Relaxed surfaces of Sc2Pt4Al3 (Cmce)

Miller indices refer to the conventional cell with roughly a = 5.5 Å, b = 14.8 Å, c = 7.5 Å. A slab's termination, or an adsorbate's site, needn't be the most stable one. Unless it was free, the lattice is the bulk crystal's, which may come from another functional.

A (010) slab (6 Al, 8 Pt and 4 Sc atoms), relaxed in RPBE with the first 8 atoms held:
18
Lattice="5.5102 0 0 0 7.5222 0 0 0 21.7581" pbc="T T F"
Sc 0 0.708 9.867
Sc 2.755 3.053 9.867
Pt 2.755 0.211 11.029
Pt 0 3.551 11.029
Al 1.378 5.642 11.82
Al 4.133 5.642 11.82
Al 1.378 1.881 12.354
Al 4.133 1.881 12.354
Pt 1.378 1.881 7.701
Pt 4.133 1.881 7.701
Al 0 3.777 8.446
Al 2.755 7.506 8.446
Pt 1.378 5.642 9.33
Pt 4.133 5.642 9.33
Pt 2.755 3.961 13.152
Pt 0 7.322 13.152
Sc 0 4.275 13.92
Sc 2.755 7.008 13.92

A (010) slab (6 Al, 8 Pt and 4 Sc atoms), relaxed in RPBE with the first 8 atoms held:
18
Lattice="5.5102 0 0 0 7.5222 0 0 0 21.7581" pbc="T T F"
Pt 1.378 1.881 6.451
Pt 4.133 1.881 6.451
Al 0 3.777 7.196
Al 2.755 7.506 7.196
Pt 1.378 5.642 8.08
Pt 4.133 5.642 8.08
Sc 0 0.708 8.617
Sc 2.755 3.053 8.617
Pt 2.755 0.253 9.945
Pt 0 3.508 9.945
Al 1.378 5.642 10.506
Al 4.133 5.642 10.506
Al 1.378 1.881 11.367
Al 4.133 1.881 11.367
Pt 2.755 4.033 11.967
Pt 0 7.25 11.967
Sc 0 4.41 12.715
Sc 2.755 6.873 12.715

A (010) slab (6 Al, 8 Pt and 4 Sc atoms), relaxed in RPBE with the first 10 atoms held:
18
Lattice="5.5102 0 0 0 7.5222 0 0 0 21.7581" pbc="T T F"
Sc 0 4.275 6.588
Sc 2.755 7.008 6.588
Pt 2.755 3.961 7.356
Pt 0 7.322 7.356
Al 1.378 1.881 8.154
Al 4.133 1.881 8.154
Al 1.378 5.642 8.688
Al 4.133 5.642 8.688
Pt 2.755 0.211 9.479
Pt 0 3.551 9.479
Sc 0 0.723 10.862
Sc 2.755 3.038 10.862
Pt 1.378 5.642 11.197
Pt 4.133 5.642 11.197
Al 2.755 0.004 12.082
Al 0 3.757 12.082
Pt 1.378 1.881 12.954
Pt 4.133 1.881 12.954

A (010) slab with CO added as an adsorbate (6 Al, 1 C, 1 O, 8 Pt and 4 Sc atoms), relaxed in RPBE with the first 8 atoms held:
20
Lattice="5.5102 0 0 0 7.5222 0 0 0 21.7581" pbc="T T F"
Pt 1.378 1.881 6.451
Pt 4.133 1.881 6.451
Al 0 3.777 7.196
Al 2.755 7.506 7.196
Pt 1.378 5.642 8.08
Pt 4.133 5.642 8.08
Sc 0 0.708 8.617
Sc 2.755 3.053 8.617
Pt 2.768 0.21 9.882
Pt 0.009 3.506 9.918
Al 1.369 5.646 10.528
Al 4.119 5.617 10.546
Al 1.369 1.811 11.284
Al 4.126 1.835 11.31
Pt 2.736 3.927 11.85
Pt 5.466 7.263 12.01
Sc 0.01 4.329 12.8
Sc 2.749 6.806 12.871
C 0.619 6.179 13.781
O 1.468 6.759 14.539

A (010) slab with CO added as an adsorbate (6 Al, 1 C, 1 O, 8 Pt and 4 Sc atoms), relaxed in RPBE with the first 10 atoms held:
20
Lattice="5.5102 0 0 0 7.5222 0 0 0 21.7581" pbc="T T F"
Sc 0 4.275 6.588
Sc 2.755 7.008 6.588
Pt 2.755 3.961 7.356
Pt 0 7.322 7.356
Al 1.378 1.881 8.154
Al 4.133 1.881 8.154
Al 1.378 5.642 8.688
Al 4.133 5.642 8.688
Pt 2.755 0.211 9.479
Pt 0 3.551 9.479
Sc 0.004 0.744 10.867
Sc 2.74 3.022 10.865
Pt 1.367 5.643 11.21
Pt 4.124 5.64 11.2
Al 2.792 0.064 12.052
Al 5.455 3.693 12.052
Pt 1.377 1.883 12.983
Pt 4.131 1.872 13.206
C 4.182 1.789 15.162
O 4.239 1.734 16.315
